Relaxed crystal structures

Ta3Re2Ir (P-3m1), relaxed in PBE:
{"group": "P-3m1", "cell": {"a": 4.527, "c": 5.545}, "sites": [["Ir", "1a", 0, 0, 0], ["Re", "2d", "1/3", "2/3", 0.6705], ["Ta", "1b", 0, 0, 0.5], ["Ta", "2d", "1/3", "2/3", 0.1748]]}

ReO2 (I4/m), relaxed in r2SCAN:
{"group": "I4/m", "cell": {"a": 9.941, "c": 2.759}, "sites": [["Re", "8h", 0.3345, 0.1838, 0], ["O", "8h", 0.1319, 0.1683, 0], ["O", "8h", 0.5374, 0.1641, 0]]}

ReNF (P21/c), relaxed in PBE:
{"group": "P2_1/c", "cell": {"a": 4.78, "b": 5.075, "c": 5.772, "beta": 94.06}, "sites": [["Re", "4e", 0.2832, -0.0348, 0.1113], ["N", "4e", 0.5921, 0.2223, 0.1559], ["F", "4e", 0.9036, 0.7081, 0.1294]]}

ReNF (P21/c), relaxed in r2SCAN:
{"group": "P2_1/c", "cell": {"a": 4.715, "b": 5.028, "c": 5.736, "beta": 93.97}, "sites": [["Re", "4e", 0.2812, -0.0337, 0.1106], ["N", "4e", 0.5923, 0.2252, 0.1548], ["F", "4e", 0.9044, 0.7064, 0.1292]]}

ReNF (Pna21), no spin, relaxed in r2SCAN:
{"group": "Pna2_1", "cell": {"a": 4.678, "b": 5.665, "c": 5.074}, "sites": [["Re", "4a", 0.2868, 0.8584, 0.02], ["N", "4a", 0.6042, 0.9053, 0.2621], ["F", "4a", 0.3994, 0.6187, 0.7362]]}

ReNF (P21/c), relaxed in r2SCAN:
{"group": "P2_1/c", "cell": {"a": 5.981, "b": 4.982, "c": 5.715, "beta": 121.73}, "sites": [["Re", "4e", 0.2011, 1.0293, -0.015], ["N", "4e", 0.0997, 0.2073, 0.2159], ["F", "4e", 0.3966, 0.6862, 0.3047]]}

ReNF (Pmn21), no spin, relaxed in r2SCAN:
{"group": "Pmn2_1", "cell": {"a": 2.681, "b": 5.221, "c": 4.995}, "sites": [["Re", "2a", 0, 0.2959, 0], ["N", "2a", 0, 0.5373, 0.2777], ["F", "2a", 0, 0.9575, 0.7423]]}

ReNF (I4/m), relaxed in PBE:
{"group": "I4/m", "cell": {"a": 10.417, "c": 3.054}, "sites": [["Re", "8h", 0.3297, 0.1987, 0], ["N", "8h", 0.1422, 0.1813, 0], ["F", "8h", 0.5341, 0.1542, 0]]}

VRe2 (P-3m1), no spin, relaxed in r2SCAN:
{"group": "P-3m1", "cell": {"a": 4.308, "c": 5.293}, "sites": [["Re", "1a", 0, 0, 0], ["Re", "2d", "1/3", "2/3", 0.6731], ["Re", "1b", 0, 0, 0.5], ["V", "2d", "1/3", "2/3", 0.1639]]}

ReNF (Pnma), relaxed in r2SCAN:
{"group": "Pbnm", "cell": {"a": 4.991, "b": 10.923, "c": 2.681}, "sites": [["Re", "4c", -0.0184, 0.1527, 0.25], ["N", "4c", 0.2547, 0.2703, 0.25], ["F", "4c", 0.781, 0.9748, 0.25]]}

ReNF (Pca21), no spin, relaxed in r2SCAN:
{"group": "Pca2_1", "cell": {"a": 5.783, "b": 5.073, "c": 4.676}, "sites": [["Re", "4a", 0.8556, 0.793, 0.25], ["N", "4a", 0.8931, 0.002, 0.6071], ["F", "4a", 0.8933, 0.495, 0.9248]]}
